Relaxed surfaces of BiRhO3 (Cmcm)

Miller indices refer to the conventional cell with roughly a = 3.3 Å, b = 9.9 Å, c = 7.5 Å. A slab's termination, or an adsorbate's site, needn't be the most stable one. Unless it was free, the lattice is the bulk crystal's, which may come from another functional.

A (010) slab (6 Bi, 18 O and 6 Rh atoms), relaxed in r2SCAN:
30
Lattice="3.2744 0 0 0 7.494 0 0 0 29.1275" pbc="T T F"
Bi 0 5.62 7.42
O 0 0.104 8.339
O 0 3.643 8.339
O 1.637 5.62 8.898
Rh 1.637 0.01 9.604
Rh 1.637 3.737 9.604
O 1.637 1.873 10.383
O 0 3.938 10.887
O 0 7.303 10.887
Bi 0 1.873 11.962
Bi 1.637 5.62 12.195
O 1.637 0.216 13.294
O 1.637 3.531 13.294
O 0 5.62 13.768
Rh 0 0 14.564
Rh 0 3.747 14.564
O 0 1.873 15.359
O 1.637 3.963 15.834
O 1.637 7.278 15.834
Bi 1.637 1.873 16.932
Bi 0 5.62 17.166
O 0 0.191 18.241
O 0 3.556 18.241
O 1.637 5.62 18.744
Rh 1.637 3.757 19.524
Rh 1.637 7.484 19.524
O 1.637 1.873 20.229
O 0 3.851 20.789
O 0 7.39 20.789
Bi 0 1.873 21.707

A (130) slab (10 Bi, 30 O and 10 Rh atoms), relaxed in r2SCAN:
50
Lattice="6.9842 0 0 0 7.494 0 0 0 24.8949" pbc="T T F"
Bi 4.423 1.873 7.26
O 6.572 1.873 7.319
O 2.046 0.192 7.709
O 2.046 3.555 7.709
Rh 0.063 0.02 7.944
Rh 0.063 3.727 7.944
O 4.967 3.916 8.063
O 4.967 7.325 8.063
Bi 2.962 5.62 8.267
O 0.644 5.62 8.451
Bi 1.924 1.873 9.458
O 4.159 1.873 9.496
O 6.733 0.204 9.883
O 6.733 3.543 9.883
Rh 4.708 3.764 10.112
Rh 4.708 7.477 10.112
O 2.663 4.048 10.382
O 2.663 7.193 10.382
Bi 0.644 5.62 10.681
O 5.287 5.62 10.684
O 1.921 1.873 11.853
Bi 6.683 1.873 11.962
O 4.497 0.197 12.169
O 4.497 3.55 12.169
Rh 2.455 0 12.447
Rh 2.455 3.747 12.447
O 0.413 3.944 12.726
O 0.413 7.297 12.726
Bi 5.211 5.62 12.933
O 2.988 5.62 13.042
Bi 4.265 1.873 14.214
O 6.606 1.873 14.211
O 2.247 0.301 14.513
O 2.247 3.446 14.513
Rh 0.201 0.017 14.783
Rh 0.201 3.73 14.783
O 5.161 3.951 15.012
O 5.161 7.289 15.012
O 0.75 5.62 15.399
Bi 2.986 5.62 15.437
O 4.266 1.873 16.443
Bi 1.947 1.873 16.628
O 6.927 0.169 16.832
O 6.927 3.578 16.832
Rh 4.846 3.767 16.951
Rh 4.846 7.474 16.951
O 2.863 3.939 17.186
O 2.863 7.302 17.186
Bi 0.486 5.62 17.635
O 5.322 5.62 17.576

A (041) slab (10 Bi, 30 O and 10 Rh atoms), relaxed in r2SCAN with the first 21 atoms held:
50
Lattice="3.2744 0 0 1.6372 15.789 0 0 0 27.8664" pbc="T T F"
O 3.274 12.266 11.415
Bi 1.637 0.6 11.943
O 1.637 2.929 12.323
Rh 3.274 6.68 12.424
O 1.637 10.43 12.525
Bi 1.637 12.76 12.905
O 3.274 1.093 13.434
Rh 3.274 3.123 13.602
O 1.637 7.289 13.566
O 3.274 14.746 13.639
O 3.274 5.153 13.771
Bi 3.274 9.275 14.3
O 3.274 11.605 14.679
Rh 1.637 15.355 14.781
O 1.637 3.317 14.882
Bi 1.637 5.646 15.261
O 1.637 9.769 15.79
O 1.637 0.175 15.923
O 3.274 7.633 15.995
Rh 1.637 11.798 15.959
O 1.637 13.828 16.128
Bi 1.637 14.903 7.406
O 3.274 1.306 7.701
O 3.274 15.377 8.827
Rh 1.637 1.593 8.92
O 1.637 13.323 8.912
O 1.637 3.635 9.107
Bi 1.637 7.843 9.66
O 1.637 9.967 10.008
Rh 3.274 13.808 10.085
O 3.274 1.791 10.226
Bi 3.274 3.969 10.519
O 1.637 6.158 11.216
O 3.274 8.232 11.16
O 1.637 14.403 11.244
Rh 3.274 10.24 11.255
Bi 3.274 2.15 16.656
O 3.274 4.427 17.036
Rh 1.637 8.23 17.137
O 3.274 12.053 17.177
Bi 3.274 14.271 17.556
O 1.637 2.62 18.163
O 3.274 0.486 18.281
Rh 1.637 4.651 18.323
O 3.274 8.713 18.305
O 1.637 6.655 18.382
Rh 1.637 1.114 19.498
O 3.274 4.957 19.543
Bi 3.274 7.138 19.818
O 3.274 1.423 20.512

A (011) slab (8 Bi, 24 O and 8 Rh atoms), relaxed in r2SCAN:
40
Lattice="3.2744 0 0 0 12.441 0 0 0 25.4617" pbc="T T F"
O 0 9.636 7.257
O 1.637 6.997 7.437
O 0 0.576 7.716
Bi 1.637 10.793 8.126
Rh 1.637 1.617 8.299
Rh 0 7.892 8.284
Bi 1.637 4.947 8.353
O 0 2.853 8.879
O 1.637 8.845 9.244
O 0 6.103 9.308
O 1.637 1.225 10.233
O 0 10.991 10.251
O 1.637 4.503 10.618
Bi 0 2.49 11.169
Rh 1.637 11.885 11.2
Rh 0 5.637 11.263
Bi 0 8.869 11.262
O 1.637 6.784 11.828
O 0 0.317 12.152
O 1.637 10.132 12.215
O 0 5.172 13.247
O 1.637 2.545 13.309
O 0 8.52 13.634
Bi 1.637 6.434 14.199
Rh 1.637 9.666 14.198
Bi 1.637 0.372 14.293
Rh 0 3.418 14.261
O 0 10.8 14.843
O 0 1.637 15.228
O 1.637 4.312 15.211
O 0 6.458 16.217
O 1.637 9.2 16.153
O 1.637 0.009 16.582
Bi 0 10.357 17.109
Rh 0 1.245 17.162
Rh 1.637 7.411 17.178
Bi 0 4.51 17.336
O 1.637 2.286 17.746
O 0 8.306 18.025
O 1.637 5.668 18.205
